Relaxed crystal structures

Sr2VN3 (C2/c), relaxed in r2SCANh:
{"group": "C2/c", "cell": {"a": 5.693, "b": 10.963, "c": 12.275, "beta": 90.71}, "sites": [["Sr", "8f", 0.2459, 0.1109, 0.4228], ["Sr", "8f", 0.2464, 0.197, 0.8538], ["V", "8f", 0.2452, 0.4978, 0.3359], ["N", "4e", 0, 0.0244, 0.25], ["N", "4e", 0, 0.5504, 0.25], ["N", "8f", 0.2257, 0.3404, 0.3666], ["N", "8f", 0.2402, 0.0891, 0.0472]]}
